Relaxed point defects in Ni2GaSi3 (C2221)

Each is one defect in a periodic cell, named by the atoms that it adds and removes. Nearby atoms may have rearranged, and its site needn't be the most stable one. Unless it was free, the lattice is the bulk crystal's, which may come from another functional.

One interstitial H atom (Ga2HNi4Si6), relaxed in r2SCAN with the lattice free:
13
Lattice="0 -0.0046 5.561 0 5.5614 -0.0046 -5.2081 -2.7807 0.0023" pbc="T T T"
Si -2.566 -1.196 1.115
Ga -5.203 -1.419 1.339
Si -5.162 1.368 1.344
Si -2.592 1.843 1.847
Ni -3.796 -0.054 2.742
Ni -1.352 -0.054 2.742
Si -2.592 3.611 3.632
Si -5.162 -1.476 4.14
Ga -5.203 1.311 4.145
Si -2.566 1.088 4.369
H -2.541 -0.056 5.522
Ni -3.799 2.724 5.52
Ni -1.373 2.724 5.52
